Relaxed structures from a DFT study of interstitial H at the (101) twin boundary in C54 TiSi2

They can include metastable forms and reference structures, such as a clean host or a free molecule. Learned potentials proposed many of the starting structures, and made any amorphous part.

A slab (112 Si and 56 Ti atoms), relaxed in r2SCAN with the first 20 atoms held:
168
Lattice="8.228 4.885 0 -8.228 4.885 0 0 0 39.89" pbc="T T F"
Ti 1.039 1.684 16.907
Ti -5.15 4.126 16.907
Ti 3.078 4.126 16.907
Ti 1.039 6.569 16.907
Si 2.454 2.659 18.899
Ti -3.07 2.854 18.903
Si -0.406 2.855 18.904
Si -6.565 5.101 18.899
Si 1.663 5.101 18.899
Si -3.705 5.297 18.904
Ti -1.041 5.296 18.903
Si 4.523 5.297 18.904
Ti 7.187 5.296 18.903
Si 2.454 7.544 18.899
Ti -3.07 7.739 18.903
Si -0.406 7.74 18.904
Ti 1.041 1.681 20.889
Ti -5.151 4.123 20.889
Ti 3.077 4.123 20.889
Ti 1.041 6.566 20.889
Si -5.646 5.58 6.353
Si -0.524 5.703 6.38
Si 2.74 6.171 6.446
Si 1.499 8.294 6.443
Si -0.333 0.769 6.491
Si -3.635 3.206 6.52
Ti -1.065 3.205 6.527
Ti -3.054 5.625 6.484
Ti 5.254 5.64 6.506
Ti -1.061 8.102 6.498
Si 4.588 3.207 6.57
Si 1.329 4.149 6.587
Ti 1.052 1.946 8.393
Ti -5.145 4.312 8.507
Ti 3.104 4.38 8.471
Si -4.457 6.784 8.482
Si -1.767 6.78 8.542
Ti 1.043 6.762 8.468
Si 0.306 9.248 8.549
Si -1.735 1.894 8.569
Si -2.361 4.349 8.562
Si 5.911 4.338 8.57
Si 3.882 6.788 8.594
Si 0.201 4.335 8.693
Ti -1.028 0.617 10.64
Ti -3.079 3.071 10.637
Si 2.378 3.103 10.587
Ti 5.148 3.065 10.622
Si -3.832 5.519 10.615
Ti -1.033 5.509 10.629
Si 1.763 5.537 10.613
Si -6.487 5.552 10.574
Si -0.293 7.947 10.628
Si 2.359 7.974 10.616
Si -0.297 3.044 10.683
Si 4.426 5.503 10.651
Si -2.361 1.794 12.706
Si 0.324 1.79 12.72
Si -4.42 4.241 12.692
Si -1.752 4.242 12.707
Ti 1.036 4.235 12.7
Si 3.802 4.234 12.7
Si 6.481 4.234 12.705
Ti -5.146 6.682 12.694
Si -2.371 6.685 12.701
Si 0.313 6.679 12.702
Ti 3.089 6.68 12.704
Ti 1.031 9.127 12.692
Si -0.305 0.518 14.772
Si 1.763 2.948 14.793
Si -3.811 2.966 14.766
Ti -1.029 2.961 14.774
Si 4.42 2.964 14.767
Si -5.87 5.389 14.787
Ti -3.082 5.405 14.773
Si -0.304 5.406 14.767
Si 2.357 5.389 14.791
Ti 5.145 5.405 14.773
Ti -1.03 7.845 14.774
Si 1.76 7.832 14.787
Si -1.758 1.69 16.837
Si -2.355 4.133 16.836
Si 5.874 4.132 16.836
Si -1.756 6.575 16.837
Si 0.293 4.123 16.862
Si -4.403 6.565 16.863
Si 3.825 6.566 16.862
Si 0.293 9.008 16.864
Si 0.291 4.122 20.943
Si -4.401 6.564 20.944
Si 3.826 6.564 20.943
Si 0.291 9.006 20.943
Si -1.756 1.69 20.972
Si -2.354 4.132 20.973
Si 5.873 4.132 20.973
Si -1.756 6.575 20.973
Si -0.305 0.524 23.036
Si 1.762 2.94 23.003
Si -3.805 2.967 23.037
Ti -1.029 2.964 23.038
Si 4.422 2.968 23.038
Si -5.871 5.381 23.004
Ti -3.081 5.408 23.038
Si -0.305 5.41 23.039
Si 2.357 5.382 23.004
Ti 5.148 5.408 23.04
Si 1.761 7.824 23.003
Ti -1.03 7.851 23.039
Si -2.363 1.806 25.119
Si 0.314 1.785 25.103
Si -4.422 4.23 25.108
Si -1.752 4.249 25.113
Ti 1.032 4.228 25.084
Si 3.81 4.233 25.109
Si 6.481 4.249 25.119
Ti -5.14 6.672 25.085
Si -2.361 6.69 25.114
Si 0.313 6.673 25.108
Ti 3.087 6.672 25.086
Ti 1.033 9.111 25.085
Ti -1.026 0.635 27.211
Ti -3.079 3.077 27.21
Si -0.32 3.067 27.163
Si 2.365 3.055 27.168
Ti 5.142 3.075 27.2
Si -6.478 5.495 27.17
Si -3.799 5.512 27.183
Ti -1.031 5.514 27.203
Si 1.756 5.503 27.168
Si 4.424 5.519 27.191
Si 2.375 7.945 27.174
Si -0.308 7.956 27.18
Ti 1.034 1.885 29.24
Si 0.302 4.312 29.204
Ti 3.082 4.339 29.244
Si -4.422 6.772 29.235
Si -1.736 1.945 29.321
Ti -5.146 4.333 29.258
Si -2.374 4.38 29.309
Si 5.873 4.366 29.28
Si -1.758 6.814 29.283
Ti 1.039 6.777 29.251
Si 3.836 6.787 29.272
Si 0.298 9.215 29.258
Si -0.197 5.609 31.193
Si -0.301 0.751 31.336
Si 1.739 3.164 31.314
Si 4.348 3.177 31.291
Si -5.906 5.608 31.314
Si 2.365 5.619 31.322
Si 1.772 8.05 31.341
Si -3.768 3.172 31.405
Ti 5.15 5.586 31.386
Ti -3.1 5.655 31.423
Ti -1.039 8.038 31.424
Ti -1.048 3.22 31.5
Si -4.585 4.477 33.318
Si -1.326 5.42 33.301
Si 0.342 2.039 33.394
Ti 2.98 2.025 33.378
Ti -7.161 4.487 33.387
Ti 1.069 4.475 33.359
Si 3.638 4.478 33.369
Si 6.736 4.687 33.448
Ti 3.057 6.896 33.401
Si -2.735 7.45 33.44
Si -2.582 1.971 33.538
Si 0.528 6.973 33.505

A slab (1 H, 112 Si and 56 Ti atoms), relaxed in r2SCAN with the first 20 atoms held:
169
Lattice="8.228 4.885 0 -8.228 4.885 0 0 0 39.89" pbc="T T F"
Ti 1.039 1.684 16.907
Ti -5.15 4.126 16.907
Ti 3.078 4.126 16.907
Ti 1.039 6.569 16.907
Si 2.454 2.659 18.899
Ti -3.07 2.854 18.903
Si -0.406 2.855 18.904
Si -6.565 5.101 18.899
Si 1.663 5.101 18.899
Si -3.705 5.297 18.904
Ti -1.041 5.296 18.903
Si 4.523 5.297 18.904
Ti 7.187 5.296 18.903
Si 2.454 7.544 18.899
Ti -3.07 7.739 18.903
Si -0.406 7.74 18.904
Ti 1.041 1.681 20.889
Ti -5.151 4.123 20.889
Ti 3.077 4.123 20.889
Ti 1.041 6.566 20.889
Si -0.526 0.819 6.379
Si 1.499 3.412 6.445
Si 2.578 5.587 6.356
Si -5.488 6.173 6.446
Ti -1.062 3.217 6.499
Si 4.594 3.205 6.52
Ti -2.973 5.64 6.506
Ti 5.172 5.625 6.485
Si -0.331 5.655 6.492
Ti -1.065 8.091 6.527
Si -3.641 3.208 6.569
Si -6.899 4.152 6.588
Ti 1.052 6.832 8.393
Si -1.768 1.895 8.542
Ti 1.043 1.877 8.468
Ti 3.083 4.312 8.507
Ti -5.124 4.38 8.471
Si 3.77 6.785 8.483
Si -2.317 4.338 8.57
Si 5.867 4.35 8.562
Si 0.306 4.364 8.55
Si -4.346 6.788 8.594
Si -1.735 6.78 8.57
Si 0.2 9.22 8.694
Ti -1.033 0.624 10.629
Ti -3.08 3.065 10.622
Si -0.293 3.062 10.629
Si 2.359 3.089 10.616
Ti 5.148 3.071 10.637
Si -6.465 5.537 10.613
Ti -1.028 5.502 10.64
Si 4.396 5.519 10.615
Si 1.741 5.553 10.574
Si 2.377 7.988 10.587
Si -3.802 5.504 10.651
Si -0.297 7.929 10.684
Si -2.371 1.8 12.701
Si 0.312 1.794 12.703
Si -4.426 4.235 12.7
Si -1.747 4.234 12.705
Ti 1.031 4.242 12.692
Si 3.808 4.242 12.692
Si 6.475 4.242 12.707
Ti -5.139 6.681 12.704
Si -2.361 6.68 12.706
Si 0.324 6.675 12.72
Ti 3.082 6.682 12.694
Ti 1.036 9.121 12.7
Si -0.304 0.521 14.767
Si 1.759 2.947 14.787
Si -3.808 2.964 14.767
Ti -1.03 2.96 14.774
Si 4.417 2.967 14.766
Si -5.871 5.389 14.791
Ti -3.083 5.405 14.773
Si -0.305 5.403 14.772
Si 2.358 5.389 14.788
Ti 5.145 5.405 14.773
Ti -1.029 7.847 14.774
Si 1.763 7.833 14.793
Si -1.757 1.69 16.837
Si -2.354 4.132 16.836
Si 5.873 4.133 16.836
Si -1.758 6.576 16.837
Si 0.293 4.122 16.864
Si -4.403 6.566 16.862
Si 3.825 6.565 16.863
Si 0.293 9.008 16.862
Si 0.291 4.122 20.944
Si -4.402 6.564 20.943
Si 3.826 6.563 20.943
Si 0.291 9.007 20.943
Si -1.756 1.69 20.973
Si -2.354 4.132 20.972
Si 5.874 4.133 20.973
Si -1.756 6.575 20.972
Si -0.303 0.526 23.038
Si 1.761 2.941 23.004
Si -3.805 2.966 23.036
Ti -1.029 2.966 23.038
Si 4.423 2.967 23.037
Si -5.872 5.383 23.003
Ti -3.081 5.407 23.037
Si -0.304 5.41 23.037
Si 2.357 5.383 23.004
Ti 5.148 5.409 23.038
Si 1.761 7.824 23.005
Ti -1.028 7.851 23.038
Si -2.362 1.806 25.117
Si 0.309 1.792 25.109
Si -4.425 4.227 25.101
Si -1.747 4.248 25.117
Ti 1.031 4.231 25.086
Si 3.805 4.23 25.107
Si 6.48 4.247 25.113
Ti -5.141 6.671 25.084
Si -2.357 6.691 25.11
Si 0.311 6.675 25.109
Ti 3.085 6.669 25.085
Ti 1.03 9.116 25.086
Ti -1.023 0.631 27.197
Ti -3.085 3.075 27.207
Si -0.307 3.079 27.19
Si 2.362 3.065 27.168
Ti 5.151 3.069 27.201
Si -6.474 5.502 27.168
Si -3.788 5.508 27.158
Ti -1.031 5.522 27.204
Si 1.742 5.508 27.177
Si 4.428 5.51 27.176
Si 2.368 7.942 27.171
Si -0.308 7.956 27.188
Ti 1.038 1.901 29.243
Ti -5.144 4.332 29.244
Si -4.416 6.751 29.199
Si 3.814 6.771 29.247
Si 0.316 9.221 29.245
Si -1.757 1.916 29.267
Ti 3.079 4.332 29.259
Si -2.37 4.387 29.308
Si 0.283 4.354 29.267
Si 5.876 4.364 29.279
Si -1.731 6.82 29.304
Ti 1.04 6.787 29.268
Si 4.322 3.148 31.191
Si -0.253 0.75 31.295
Si -3.793 3.174 31.304
Si 1.739 3.19 31.32
Si -5.847 5.63 31.318
Si 2.349 5.619 31.344
Si 1.805 8.077 31.337
Ti -1.05 3.157 31.35
Si -0.329 5.627 31.414
Ti 5.164 5.573 31.423
Ti -1.023 8.1 31.419
Ti -3.039 5.656 31.491
Si 0.357 2.107 33.319
Si 0.496 6.975 33.319
Si -2.814 7.846 33.318
Ti 2.963 1.996 33.429
Si -2.587 2.17 33.443
Si -4.291 4.413 33.355
Ti -7.013 4.547 33.447
Ti 1.061 4.475 33.392
Ti 3.075 6.933 33.384
Si 3.586 4.512 33.515
Si 6.875 4.94 33.471
Si -1.507 4.307 33.598
H -6.011 5.649 34.574

A slab (112 Si and 56 Ti atoms), relaxed in r2SCAN with the first 20 atoms held:
168
Lattice="8.228 4.885 0 -8.228 4.885 0 0 0 39.89" pbc="T T F"
Ti 1.039 1.684 16.907
Ti -5.15 4.126 16.907
Ti 3.078 4.126 16.907
Ti 1.039 6.569 16.907
Si 2.454 2.659 18.899
Ti -3.07 2.854 18.903
Si -0.406 2.855 18.904
Si -6.565 5.101 18.899
Si 1.663 5.101 18.899
Si -3.705 5.297 18.904
Ti -1.041 5.296 18.903
Si 4.523 5.297 18.904
Ti 7.187 5.296 18.903
Si 2.454 7.544 18.899
Ti -3.07 7.739 18.903
Si -0.406 7.74 18.904
Ti 1.041 1.681 20.889
Ti -5.151 4.123 20.889
Ti 3.077 4.123 20.889
Ti 1.041 6.566 20.889
Si -0.525 0.818 6.38
Si 1.498 3.409 6.443
Si 2.582 5.58 6.353
Si -5.489 6.172 6.446
Ti -1.062 3.217 6.498
Si 4.592 3.207 6.52
Ti -2.974 5.64 6.506
Ti 5.173 5.625 6.485
Si -0.333 5.654 6.492
Ti -1.066 8.091 6.527
Si -3.64 3.208 6.57
Si -6.899 4.15 6.588
Ti 1.051 6.832 8.393
Si -1.768 1.895 8.542
Ti 1.043 1.877 8.468
Ti 3.082 4.312 8.507
Ti -5.124 4.38 8.471
Si 0.306 4.363 8.549
Si 3.77 6.784 8.482
Si -2.318 4.338 8.57
Si 5.866 4.35 8.562
Si -4.346 6.788 8.594
Si -1.735 6.78 8.569
Si 0.2 9.22 8.693
Ti -1.034 0.624 10.629
Ti -3.08 3.065 10.622
Si -0.293 3.062 10.628
Si 2.359 3.089 10.616
Ti 5.148 3.071 10.637
Si -6.465 5.537 10.613
Ti -1.028 5.502 10.64
Si 4.395 5.519 10.615
Si 1.741 5.553 10.574
Si 2.377 7.988 10.587
Si -3.802 5.504 10.651
Si -0.298 7.929 10.684
Si -2.371 1.8 12.701
Si 0.312 1.794 12.702
Si -4.426 4.235 12.7
Si -1.747 4.234 12.705
Ti 1.031 4.242 12.692
Si 3.808 4.242 12.692
Si 6.475 4.242 12.707
Ti -5.139 6.681 12.704
Si -2.361 6.68 12.706
Si 0.324 6.675 12.72
Ti 3.082 6.682 12.694
Ti 1.036 9.12 12.7
Si -0.304 0.521 14.767
Si 1.759 2.947 14.787
Si -3.808 2.964 14.767
Ti -1.03 2.96 14.774
Si 4.417 2.967 14.766
Si -5.871 5.389 14.791
Ti -3.083 5.405 14.773
Si -0.305 5.403 14.772
Si 2.358 5.389 14.788
Ti 5.145 5.405 14.773
Ti -1.029 7.847 14.774
Si 1.763 7.833 14.793
Si -1.757 1.69 16.837
Si -2.354 4.132 16.836
Si 5.873 4.133 16.836
Si -1.757 6.576 16.837
Si 0.293 4.122 16.864
Si -4.403 6.566 16.862
Si 3.825 6.565 16.863
Si 0.293 9.008 16.862
Si 0.291 4.122 20.944
Si -4.401 6.564 20.943
Si 3.826 6.564 20.943
Si 0.291 9.007 20.944
Si -1.756 1.69 20.973
Si -2.354 4.133 20.972
Si 5.873 4.133 20.973
Si -1.757 6.575 20.973
Si -0.304 0.527 23.038
Si 1.76 2.941 23.004
Si -3.806 2.968 23.037
Ti -1.03 2.967 23.04
Si 4.423 2.969 23.038
Si -5.872 5.383 23.003
Ti -3.081 5.408 23.038
Si -0.304 5.411 23.037
Si 2.358 5.383 23.003
Ti 5.148 5.41 23.039
Si 1.76 7.825 23.004
Ti -1.029 7.852 23.038
Si -2.363 1.809 25.119
Si 0.308 1.792 25.109
Si -4.424 4.229 25.103
Ti 1.031 4.231 25.086
Si 3.805 4.232 25.108
Si 6.479 4.25 25.115
Si -1.747 4.251 25.119
Ti -5.142 6.673 25.084
Si -2.359 6.694 25.113
Si 0.311 6.675 25.108
Ti 3.085 6.671 25.085
Ti 1.031 9.116 25.085
Ti -1.025 0.636 27.2
Ti -3.084 3.081 27.212
Si -0.306 3.08 27.191
Si 2.362 3.063 27.168
Ti 5.15 3.075 27.203
Si -6.476 5.501 27.168
Si -3.79 5.513 27.163
Ti -1.031 5.522 27.21
Si 1.742 5.506 27.174
Si 4.426 5.517 27.18
Si 2.368 7.941 27.17
Si -0.31 7.958 27.183
Ti 1.037 1.901 29.244
Ti -5.144 4.332 29.24
Si -4.412 6.759 29.204
Si 0.312 9.218 29.236
Si -1.754 1.927 29.28
Si 0.282 4.348 29.273
Ti 3.079 4.338 29.251
Si -2.374 4.392 29.322
Si 5.876 4.375 29.283
Si -1.735 6.826 29.309
Ti 1.036 6.779 29.258
Si 3.82 6.776 29.258
Si 4.315 3.17 31.192
Si -0.23 0.739 31.292
Si -3.809 3.198 31.336
Si 1.753 3.181 31.322
Si -5.848 5.612 31.315
Si 2.346 5.612 31.342
Si 1.797 8.055 31.314
Ti -1.032 3.148 31.387
Si -0.342 5.62 31.405
Ti 5.158 5.599 31.425
Ti -1.01 8.102 31.423
Ti -3.061 5.668 31.501
Si 0.475 6.926 33.318
Si -2.785 7.872 33.299
Si 0.482 2.041 33.37
Ti 3.05 2.038 33.36
Si -2.619 2.25 33.449
Ti -7.089 4.473 33.379
Si -4.45 4.487 33.395
Ti 1.061 4.459 33.402
Si 6.855 5.014 33.44
Ti 3.051 6.935 33.388
Si -1.528 4.419 33.538
Si 3.59 4.537 33.507

A slab (1 H, 112 Si and 56 Ti atoms), relaxed in r2SCAN with the first 20 atoms held:
169
Lattice="8.228 4.885 0 -8.228 4.885 0 0 0 39.89" pbc="T T F"
Ti 1.039 1.684 16.907
Ti -5.15 4.126 16.907
Ti 3.078 4.126 16.907
Ti 1.039 6.569 16.907
Si 2.454 2.659 18.899
Ti -3.07 2.854 18.903
Si -0.406 2.855 18.904
Si -6.565 5.101 18.899
Si 1.663 5.101 18.899
Si -3.705 5.297 18.904
Ti -1.041 5.296 18.903
Si 4.523 5.297 18.904
Ti 7.187 5.296 18.903
Si 2.454 7.544 18.899
Ti -3.07 7.739 18.903
Si -0.406 7.74 18.904
Ti 1.041 1.681 20.889
Ti -5.151 4.123 20.889
Ti 3.077 4.123 20.889
Ti 1.041 6.566 20.889
Si 1.213 2.613 5.982
Si -3.64 3.206 6.316
Si -5.553 5.722 6.281
Si -0.469 0.774 6.43
Si 1.391 8.544 6.413
Ti -1.125 3.18 6.467
Si 4.525 3.166 6.517
Ti 5.166 5.61 6.521
Ti -1.11 8.085 6.513
Ti -3.041 5.608 6.554
Si -0.481 5.659 6.573
Si 2.772 6.533 6.587
H -3.587 5.223 8.225
Ti 3.078 4.412 8.416
Si -1.753 1.855 8.544
Ti 1.057 1.861 8.474
Ti -5.193 4.331 8.456
Si 0.391 4.323 8.455
Ti 1.019 6.812 8.466
Si -4.497 6.861 8.549
Si -2.139 4.288 8.572
Si 5.85 4.324 8.568
Si -1.738 6.814 8.58
Si 0.236 9.242 8.565
Si 3.921 6.798 8.685
Ti -1.036 0.626 10.64
Ti -3.065 3.067 10.631
Si -0.273 3.063 10.613
Si 2.376 3.124 10.591
Ti 5.142 3.058 10.631
Si -6.48 5.546 10.618
Ti -1.027 5.501 10.618
Si 1.74 5.552 10.594
Si -0.298 7.952 10.648
Si 2.353 7.989 10.613
Si -3.829 5.507 10.658
Si 4.42 5.491 10.677
Si -2.36 1.799 12.708
Si 0.308 1.799 12.697
Si -4.425 4.234 12.71
Si -1.742 4.242 12.701
Ti 1.036 4.239 12.695
Si 3.796 4.234 12.718
Si 6.477 4.237 12.708
Ti -5.145 6.683 12.692
Si -2.363 6.679 12.704
Si 0.31 6.677 12.7
Ti 3.079 6.678 12.698
Ti 1.028 9.123 12.702
Si -0.302 0.523 14.769
Si 1.759 2.949 14.789
Si -3.807 2.963 14.771
Ti -1.029 2.963 14.773
Si 4.421 2.961 14.771
Si -5.872 5.391 14.789
Ti -3.081 5.403 14.774
Si -0.303 5.407 14.768
Si 2.355 5.392 14.793
Ti 5.147 5.404 14.774
Ti -1.03 7.848 14.773
Si 1.759 7.833 14.791
Si -1.756 1.69 16.836
Si -2.355 4.132 16.837
Si 5.875 4.133 16.837
Si -1.757 6.574 16.836
Si 0.292 4.123 16.863
Si -4.404 6.564 16.865
Si 3.823 6.565 16.863
Si 0.292 9.009 16.862
Si 0.291 4.121 20.943
Si -4.402 6.564 20.943
Si 3.826 6.564 20.944
Si 0.291 9.007 20.943
Si -1.756 1.69 20.973
Si -2.354 4.132 20.973
Si 5.874 4.132 20.972
Si -1.756 6.575 20.972
Si -0.305 0.525 23.038
Si 1.76 2.939 23.003
Si -3.806 2.968 23.038
Ti -1.03 2.966 23.039
Si 4.423 2.967 23.037
Si -5.871 5.382 23.004
Ti -3.08 5.408 23.04
Si -0.305 5.41 23.036
Si 2.357 5.382 23.004
Ti 5.147 5.408 23.038
Ti -1.029 7.85 23.038
Si 1.762 7.825 23.003
Si -2.361 1.805 25.114
Si 0.313 1.788 25.108
Si -4.418 4.232 25.109
Si -1.747 4.249 25.119
Ti 1.033 4.226 25.084
Si 3.806 4.23 25.108
Si 6.476 4.249 25.112
Ti -5.141 6.672 25.085
Si -2.363 6.691 25.119
Si 0.314 6.67 25.103
Ti 3.088 6.671 25.085
Ti 1.032 9.113 25.084
Ti -1.032 0.629 27.203
Ti -3.086 3.075 27.2
Si -0.308 3.071 27.18
Si 2.375 3.06 27.173
Ti 5.149 3.077 27.21
Si -6.472 5.503 27.167
Si -3.804 5.519 27.191
Ti -1.026 5.521 27.211
Si 1.75 5.495 27.169
Si 4.429 5.512 27.182
Si 2.365 7.941 27.168
Si -0.321 7.952 27.162
Ti -5.146 4.339 29.243
Ti 1.033 6.77 29.239
Si 3.805 6.772 29.235
Si 0.302 9.197 29.203
Si -1.758 1.929 29.283
Ti 1.039 1.892 29.25
Si 0.297 4.33 29.258
Ti 3.082 4.333 29.257
Si -2.355 4.366 29.28
Si 5.854 4.38 29.309
Si -4.393 6.787 29.271
Si -1.736 6.83 29.321
Si -0.196 0.723 31.192
Si -3.88 3.177 31.291
Si 1.772 3.165 31.341
Si -5.864 5.619 31.321
Si -0.302 5.637 31.336
Si 2.321 5.608 31.313
Si 1.739 8.05 31.313
Ti -1.039 3.152 31.425
Si 4.459 3.173 31.402
Ti -3.079 5.586 31.386
Ti 5.127 5.655 31.424
Ti -1.048 8.106 31.5
Si 3.642 4.477 33.318
Si 6.903 5.421 33.298
Ti 3.058 2.01 33.4
Si -2.736 2.566 33.44
Ti -7.159 4.475 33.359
Si -4.591 4.476 33.37
Ti 1.065 4.486 33.386
Si -1.493 4.689 33.447
Si 0.341 6.924 33.395
Ti 2.979 6.909 33.377
Si 0.529 2.088 33.505
Si -2.577 6.863 33.533

A slab (112 Si and 56 Ti atoms), relaxed in r2SCAN with the first 20 atoms held:
168
Lattice="8.228 4.885 0 -8.228 4.885 0 0 0 39.89" pbc="T T F"
Ti 1.039 1.684 16.907
Ti -5.15 4.126 16.907
Ti 3.078 4.126 16.907
Ti 1.039 6.569 16.907
Si 2.454 2.659 18.899
Ti -3.07 2.854 18.903
Si -0.406 2.855 18.904
Si -6.565 5.101 18.899
Si 1.663 5.101 18.899
Si -3.705 5.297 18.904
Ti -1.041 5.296 18.903
Si 4.523 5.297 18.904
Ti 7.187 5.296 18.903
Si 2.454 7.544 18.899
Ti -3.07 7.739 18.903
Si -0.406 7.74 18.904
Ti 1.041 1.681 20.889
Ti -5.151 4.123 20.889
Ti 3.077 4.123 20.889
Ti 1.041 6.566 20.889
Si 1.238 2.647 6.014
Si -5.55 5.737 6.326
Si -0.458 0.786 6.449
Si -3.634 3.247 6.391
Si 1.394 8.555 6.438
Ti -1.12 3.188 6.471
Si 4.53 3.192 6.503
Ti -3.033 5.643 6.49
Ti 5.177 5.634 6.531
Ti -1.105 8.088 6.521
Si -0.481 5.656 6.589
Si 2.776 6.54 6.605
Ti 3.075 4.381 8.415
Ti 1.056 1.868 8.48
Ti -5.166 4.318 8.464
Si 0.339 4.322 8.481
Si -4.432 6.798 8.514
Ti 1.009 6.806 8.476
Si -1.741 1.899 8.562
Si -2.356 4.338 8.551
Si 5.861 4.332 8.573
Si -1.792 6.778 8.572
Si 0.243 9.242 8.578
Si 3.914 6.774 8.703
Ti -1.032 0.627 10.642
Ti -3.075 3.066 10.632
Si -0.283 3.07 10.611
Si 2.384 3.106 10.58
Ti 5.143 3.061 10.636
Si -6.47 5.536 10.61
Si -3.818 5.507 10.617
Ti -1.028 5.5 10.621
Si 1.74 5.54 10.592
Si -0.307 7.946 10.645
Si 2.349 7.979 10.613
Si 4.421 5.487 10.687
Si -2.358 1.797 12.709
Si 0.312 1.798 12.691
Si -4.422 4.236 12.696
Si -1.74 4.241 12.701
Ti 1.036 4.238 12.697
Si 3.793 4.231 12.72
Si 6.478 4.237 12.708
Ti -5.144 6.682 12.692
Si -2.365 6.675 12.701
Si 0.311 6.677 12.699
Ti 3.079 6.676 12.701
Ti 1.028 9.124 12.7
Si -0.301 0.523 14.766
Si 1.759 2.946 14.788
Si -3.808 2.964 14.766
Ti -1.028 2.962 14.773
Si 4.423 2.96 14.772
Si -5.87 5.389 14.787
Ti -3.081 5.402 14.773
Si -0.303 5.407 14.766
Si 2.354 5.391 14.794
Ti 5.146 5.403 14.775
Ti -1.03 7.846 14.774
Si 1.759 7.832 14.79
Si -1.756 1.69 16.836
Si -2.355 4.132 16.836
Si 5.875 4.133 16.837
Si -1.757 6.574 16.836
Si 0.292 4.123 16.863
Si -4.404 6.564 16.864
Si 3.824 6.566 16.862
Si 0.293 9.009 16.861
Si 0.291 4.121 20.943
Si -4.402 6.564 20.943
Si 3.826 6.564 20.943
Si 0.291 9.007 20.943
Si -1.756 1.69 20.973
Si -2.354 4.132 20.973
Si 5.874 4.132 20.973
Si -1.756 6.575 20.972
Si -0.305 0.525 23.038
Si 1.76 2.939 23.003
Si -3.806 2.968 23.038
Ti -1.03 2.966 23.039
Si 4.422 2.967 23.037
Si -5.871 5.382 23.004
Ti -3.08 5.409 23.04
Si -0.305 5.41 23.037
Si 2.357 5.381 23.004
Ti 5.147 5.408 23.038
Ti -1.029 7.85 23.038
Si 1.762 7.825 23.003
Si -2.361 1.805 25.114
Si 0.313 1.788 25.108
Si -4.418 4.233 25.109
Si -1.747 4.249 25.119
Ti 1.033 4.227 25.085
Si 3.806 4.231 25.108
Si 6.476 4.249 25.112
Ti -5.141 6.672 25.086
Si -2.363 6.691 25.119
Si 0.314 6.67 25.103
Ti 3.088 6.672 25.085
Ti 1.032 9.113 25.084
Ti -1.032 0.63 27.203
Ti -3.086 3.075 27.2
Si -0.308 3.071 27.18
Si 2.375 3.061 27.174
Ti 5.149 3.077 27.21
Si -6.472 5.503 27.168
Si -3.804 5.52 27.191
Ti -1.026 5.521 27.211
Si 1.75 5.495 27.17
Si 4.429 5.512 27.182
Si 2.365 7.941 27.168
Si -0.32 7.953 27.162
Ti -5.146 4.34 29.244
Ti 1.033 6.771 29.24
Si 3.805 6.772 29.235
Si 0.302 9.198 29.203
Si -1.759 1.93 29.283
Ti 1.039 1.892 29.251
Si 0.297 4.33 29.258
Ti 3.082 4.333 29.258
Si -2.356 4.367 29.28
Si 5.853 4.38 29.309
Si -4.392 6.787 29.272
Si -1.736 6.831 29.321
Si -0.197 0.725 31.192
Si -3.881 3.177 31.291
Si 1.772 3.165 31.341
Si -5.863 5.619 31.322
Si -0.301 5.637 31.335
Si 2.321 5.608 31.314
Si 1.739 8.05 31.314
Ti -1.039 3.153 31.425
Si 4.46 3.174 31.404
Ti -3.079 5.587 31.386
Ti 5.127 5.656 31.423
Ti -1.048 8.107 31.5
Si 3.643 4.478 33.319
Si 6.903 5.424 33.299
Ti 3.057 2.011 33.401
Si -2.737 2.568 33.439
Ti -7.159 4.476 33.359
Si -4.592 4.478 33.37
Ti 1.066 4.488 33.387
Si -1.493 4.691 33.446
Si 0.341 6.925 33.394
Ti 2.979 6.91 33.378
Si 0.529 2.089 33.506
Si -2.58 6.864 33.534
